Relaxed structures: I4/mmm Bi2O2Se(112) on P42/mnm MgF2(101)

2 cells of Bi2O2Se(112) on 3 of MgF2(101), with [1-10] along [10-1]; the film is strained by +2.7% and +0.0% in the plane and −0.9% along its normal. The learned potential PET-MAD placed the film on the substrate, for up to three pairs of terminations. DFT then relaxed up to 6 Å on each side of the interface, with the rest of the substrate held and the rest of the film rigid, and the same atoms of each slab alone.

The interface (36 Bi, 96 F, 48 Mg, 36 O and 18 Se atoms), relaxed in r2SCAN+rVV10:
234
Lattice="0 5.495 0 -13.759 0 0 0 0 56" pbc="T T F"
F -12.851 2.258 7.062
F -8.264 2.258 7.062
F -3.678 2.258 7.062
F -12.378 5.004 7.06
F -7.792 5.004 7.06
F -3.205 5.004 7.06
Mg -13.629 0.723 7.85
Mg -9.043 0.723 7.85
Mg -4.457 0.723 7.85
Mg -11.597 3.471 7.848
Mg -7.01 3.471 7.848
Mg -2.424 3.471 7.848
F -10.572 1.837 8.515
F -5.986 1.837 8.515
F -1.399 1.837 8.515
F -10.069 4.585 8.517
F -5.483 4.585 8.517
F -0.896 4.585 8.517
F -12.857 0.598 9.639
F -8.271 0.598 9.639
F -3.684 0.598 9.639
F -12.369 3.345 9.639
F -7.782 3.345 9.639
F -3.196 3.345 9.639
Mg -11.445 1.75 10.349
Mg -6.859 1.75 10.349
Mg -2.273 1.75 10.349
Mg -9.193 4.497 10.35
Mg -4.607 4.497 10.35
Mg -0.021 4.497 10.35
F -10.568 0.156 11.114
F -5.982 0.156 11.114
F -1.395 0.156 11.114
F -10.07 2.903 11.114
F -5.484 2.903 11.114
F -0.897 2.903 11.114
F -12.371 1.682 12.125
F -7.784 1.682 12.125
F -3.198 1.682 12.125
F -12.854 4.429 12.125
F -8.268 4.429 12.125
F -3.681 4.429 12.125
Mg -11.466 0.093 12.889
Mg -6.88 0.093 12.889
Mg -2.293 0.093 12.889
Mg -9.173 2.84 12.889
Mg -4.586 2.84 12.889
Mg 0 2.84 12.889
F -10.078 1.252 13.654
F -5.491 1.252 13.654
F -0.905 1.252 13.654
F -10.561 3.999 13.654
F -5.975 3.999 13.654
F -1.388 3.999 13.654
F -12.371 0.015 14.651
F -7.784 0.015 14.651
F -3.198 0.015 14.651
F -12.854 2.762 14.651
F -8.268 2.762 14.651
F -3.681 2.762 14.651
Mg -9.173 1.173 15.416
Mg -4.586 1.173 15.416
Mg 0 1.173 15.416
Mg -11.466 3.921 15.416
Mg -6.88 3.921 15.416
Mg -2.293 3.921 15.416
F -10.561 2.332 16.18
F -5.975 2.332 16.18
F -1.388 2.332 16.18
F -10.078 5.08 16.18
F -5.491 5.08 16.18
F -0.905 5.08 16.18
F -12.854 1.095 17.177
F -8.268 1.095 17.177
F -3.681 1.095 17.177
F -12.371 3.842 17.177
F -7.784 3.842 17.177
F -3.198 3.842 17.177
Mg -11.466 2.254 17.942
Mg -6.88 2.254 17.942
Mg -2.293 2.254 17.942
Mg -9.173 5.001 17.942
Mg -4.586 5.001 17.942
Mg 0 5.001 17.942
F -10.561 0.665 18.706
F -5.975 0.665 18.706
F -1.388 0.665 18.706
F -10.078 3.413 18.706
F -5.491 3.413 18.706
F -0.905 3.413 18.706
F -12.371 2.175 19.703
F -7.784 2.175 19.703
F -3.198 2.175 19.703
F -12.854 4.923 19.703
F -8.268 4.923 19.703
F -3.681 4.923 19.703
Mg -11.466 0.587 20.468
Mg -6.88 0.587 20.468
Mg -2.293 0.587 20.468
Mg -9.173 3.334 20.468
Mg -4.586 3.334 20.468
Mg 0 3.334 20.468
F -10.049 1.73 21.226
F -5.473 1.736 21.243
F -0.898 1.742 21.239
F -10.591 4.468 21.217
F -5.989 4.478 21.227
F -1.412 4.471 21.239
F -12.362 0.531 22.248
F -8.268 3.282 22.242
F -7.75 0.524 22.255
F -3.173 0.518 22.262
F -12.885 3.28 22.256
F -3.696 3.274 22.256
Mg -9.13 1.688 22.997
Mg -4.553 1.677 23.026
Mg -0.009 1.691 23.018
Mg -11.483 4.41 22.995
Mg -6.87 4.407 23.012
Mg -2.311 4.397 23.046
F -10.04 0.061 23.644
F -0.864 0.045 23.69
F -5.459 0.062 23.706
F -10.565 2.808 23.708
F -5.97 2.814 23.768
F -1.422 2.801 23.814
F -12.843 1.589 24.812
F -8.279 1.606 24.842
F -12.312 4.312 24.845
F -7.726 4.346 24.842
F -3.694 1.581 24.86
F -3.185 4.345 24.889
Mg -9.267 5.435 25.401
Mg -0.041 5.437 25.432
Mg -11.316 2.659 25.523
Mg -4.711 5.457 25.497
Mg -6.737 2.712 25.593
Mg -2.249 2.693 25.683
F -10.602 1.04 26.194
F -1.324 1.103 26.238
F -10.002 3.878 26.194
F -5.982 1.132 26.278
F -5.483 3.953 26.341
F -0.898 3.961 26.277
Bi -1.778 5.23 28.551
Se -3.226 2.442 28.703
Bi -8.742 5.062 28.699
O -0.028 1.018 28.907
O -7.012 3.774 28.937
O -7.023 0.9 29.036
O -0.042 3.912 28.974
Se -10.16 2.438 29.052
Bi -5.33 5.102 29.483
Bi -12.159 5.197 29.577
Bi -0.543 2.451 30.51
Bi -7.415 2.359 30.601
O -12.519 1.05 31.318
O -5.585 1.016 31.298
O -12.503 3.826 31.327
O -5.618 3.796 31.285
Se -2.271 5.191 31.295
Se -9.106 5.165 31.386
Bi -10.813 2.438 31.936
Bi -3.924 2.396 31.965
Bi -6.15 5.161 33.129
Bi -13.031 5.183 33.168
O -11.347 1.042 33.821
O -4.468 1.042 33.821
Se -7.907 2.42 33.823
Se -1.027 2.42 33.823
O -11.347 3.803 33.821
O -4.467 3.803 33.821
Bi -9.61 5.166 34.517
Bi -2.73 5.166 34.517
Bi -11.919 2.434 35.601
Bi -5.04 2.434 35.601
O -10.191 1.056 36.304
O -3.312 1.056 36.304
O -10.191 3.789 36.304
O -3.312 3.789 36.304
Se -13.63 5.168 36.306
Se -6.75 5.168 36.306
Bi -8.454 2.418 37.001
Bi -1.574 2.418 37.001
Bi -10.763 5.182 38.084
Bi -3.883 5.182 38.084
O -9.035 1.042 38.788
O -2.156 1.042 38.788
Se -12.474 2.42 38.79
Se -5.595 2.42 38.79
O -9.035 3.803 38.788
O -2.155 3.803 38.788
Bi -7.298 5.166 39.484
Bi -0.418 5.166 39.484
Bi -9.607 2.434 40.568
Bi -2.728 2.434 40.568
O -7.879 1.056 41.271
O -1 1.056 41.271
O -7.88 3.789 41.272
O -1 3.789 41.272
Se -11.318 5.168 41.274
Se -4.439 5.168 41.274
Bi -13.021 2.418 41.968
Bi -6.142 2.418 41.968
Bi -8.451 5.182 43.051
Bi -1.572 5.182 43.051
O -13.603 1.042 43.755
O -6.723 1.042 43.755
Se -10.162 2.42 43.757
Se -3.283 2.42 43.757
O -13.603 3.803 43.755
O -6.723 3.803 43.755
Bi -11.865 5.166 44.451
Bi -4.986 5.166 44.451
Bi -7.243 2.425 45.605
Bi -0.364 2.425 45.605
Se -8.994 5.168 46.25
Se -2.115 5.168 46.25
O -12.447 1.026 46.261
O -5.568 1.026 46.261
O -12.446 3.814 46.262
O -5.567 3.814 46.262
Bi -10.616 2.422 47.036
Bi -3.736 2.422 47.036
Bi -12.765 5.172 48.029
Bi -5.885 5.172 48.029
O -11.11 0.981 48.629
O -4.23 0.981 48.629
Se -7.96 2.422 48.602
Se -1.081 2.422 48.602
O -11.109 3.865 48.629
O -4.229 3.865 48.629
Bi -9.375 5.173 48.952
Bi -2.495 5.173 48.952

The strained slab of I4/mmm Bi2O2Se(112) alone (36 Bi, 36 O and 18 Se atoms), relaxed in r2SCAN+rVV10:
90
Lattice="0 5.495 0 -13.759 0 0 0 0 33.6" pbc="T T F"
Bi -8.681 5.167 6.621
Bi -1.802 5.167 6.621
O -6.96 0.976 6.962
O -0.081 0.976 6.962
Se -10.12 2.418 6.962
Se -3.24 2.418 6.962
O -6.961 3.86 6.961
O -0.081 3.86 6.961
Bi -12.176 5.165 7.557
Bi -5.296 5.165 7.557
Bi -7.425 2.419 8.556
Bi -0.545 2.42 8.556
O -12.487 1.025 9.314
O -5.608 1.024 9.314
O -12.487 3.812 9.315
O -5.608 3.812 9.315
Se -9.107 5.166 9.319
Se -2.228 5.166 9.318
Bi -10.803 2.417 9.925
Bi -3.923 2.417 9.924
Bi -13.017 5.17 11.171
Bi -6.137 5.17 11.171
O -11.342 1.037 11.827
O -4.463 1.037 11.827
Se -7.901 2.415 11.829
Se -1.022 2.415 11.829
O -11.342 3.798 11.826
O -4.462 3.798 11.826
Bi -9.604 5.16 12.523
Bi -2.725 5.16 12.523
Bi -11.914 2.429 13.607
Bi -5.034 2.429 13.607
O -10.186 1.051 14.31
O -3.306 1.051 14.31
O -10.186 3.784 14.31
O -3.307 3.784 14.31
Se -13.625 5.162 14.312
Se -6.745 5.162 14.312
Bi -8.449 2.413 15.006
Bi -1.569 2.413 15.006
Bi -10.758 5.176 16.09
Bi -3.878 5.176 16.09
O -9.03 1.037 16.794
O -2.151 1.037 16.794
Se -12.469 2.415 16.796
Se -5.589 2.415 16.796
O -9.03 3.798 16.794
O -2.15 3.798 16.794
Bi -7.293 5.16 17.49
Bi -0.413 5.16 17.49
Bi -9.602 2.429 18.574
Bi -2.722 2.429 18.574
O -7.874 1.051 19.277
O -0.994 1.051 19.277
O -7.874 3.784 19.277
O -0.995 3.784 19.277
Se -11.313 5.162 19.28
Se -4.433 5.162 19.28
Bi -13.016 2.413 19.974
Bi -6.137 2.413 19.974
Bi -8.446 5.176 21.057
Bi -1.566 5.176 21.057
O -13.598 1.037 21.761
O -6.718 1.037 21.761
Se -10.157 2.415 21.763
Se -3.277 2.415 21.763
O -13.597 3.798 21.761
O -6.718 3.798 21.761
Bi -11.86 5.16 22.457
Bi -4.981 5.16 22.457
Bi -7.238 2.42 23.611
Bi -0.359 2.42 23.611
O -12.442 1.021 24.267
O -5.562 1.021 24.267
O -12.441 3.809 24.267
O -5.562 3.809 24.267
Se -8.989 5.163 24.256
Se -2.109 5.163 24.256
Bi -10.61 2.417 25.042
Bi -3.731 2.417 25.042
Bi -12.759 5.167 26.035
Bi -5.88 5.167 26.035
O -11.104 0.975 26.634
O -4.225 0.975 26.634
Se -7.955 2.417 26.608
Se -1.075 2.417 26.608
O -11.103 3.86 26.635
O -4.224 3.86 26.635
Bi -9.37 5.168 26.957
Bi -2.49 5.168 26.957
